Computed properties of MgBiS2I (C2/m)

This crystal was modelled from MgBiS2Br (C2/m; itself a constructed crystal) by replacing Br by I.

The DFT code relaxed the cell in r2SCAN, with the DFT code's soft PAW datasets, plane waves to 500 eV, Gaussian smearing of 0.02 eV. A copy was also relaxed with the hybrid HSE06, PBEsol and the machine-learned potential PET-MAD-S 1.6.

Computing times, on virtual CPUs of a shared AMD EPYC server
Method | k-points | One run
r2SCAN | 7×7×3 | 90 s on 1 CPU
PBEsol | 7×7×3 | 64 s on 1 CPU
r2SCAN+D3(BJ)-ATM | 7×7×3 | 48 s on 1 CPU
r2SCANh | 4×4×2 | 75 s on 2 CPUs
HSE06 | 4×4×2 | 51 s on 2 CPUs
PET-MAD-S 1.6 | n/a | under 1 s on 1 CPU
One run is the wall time to compute the 10-atom cell from scratch, at fixed geometry with those k-points, plus any analysis of its bands, orbitals and charges, which differs between methods. Semilocal runs correct the energies, forces and stresses of r2SCANh and HSE06 for a coarse k-mesh, and a single run's time leaves them out.

Spin-orbit coupling is left out of the properties listed below, though the crystal holds Bi and I. The formation energy's elemental references include the I2 molecule and the S8 molecule. The HSE06 k-mesh is coarse, which can put its gap about 0.05 eV off.

data_MgBiS2I
_symmetry_space_group_name_H-M 'C2/m'
_symmetry_Int_Tables_number 12
_cell_length_a 13.197
_cell_length_b 4.031
_cell_length_c 9.831
_cell_angle_alpha 90
_cell_angle_beta 92.97
_cell_angle_gamma 90
loop_
_atom_site_label
_atom_site_fract_x
_atom_site_fract_y
_atom_site_fract_z
Mg1 0 0 0
Mg2 0 0 0.5
S1 0.0726 0 0.7599
S2 0.6368 0 0.0533
I1 0.3628 0 0.5731
Bi1 0.2952 0 0.1872

Bi has 5 S at 2.57 to 3.14 Å.

Property | r2SCAN | HSE06 | PBEsol | PET-MAD-S 1.6
Band gap (eV) | 2.06 | 2.45 | 1.72 | n/a
Formation energy (eV/atom) | −0.986 | −0.890 | −0.892 | −1.001
Volume per atom (Å³) | 26.11 | 25.93 | 24.94 | 26.09
Mean static permittivity | 25.2 | n/a | 27.0 | n/a
Bulk modulus (GPa) | n/a | 34 | 43 | 35
Harmonic-mean electron mass (m_e) | 0.399 | 0.371 | 0.325 | n/a

In r2SCAN the gap is indirect; the valence edge is mainly I p and S p; the conduction edge is mainly Bi p.

At 0 K, r2SCAN finds no imaginary vibration at the zone centre.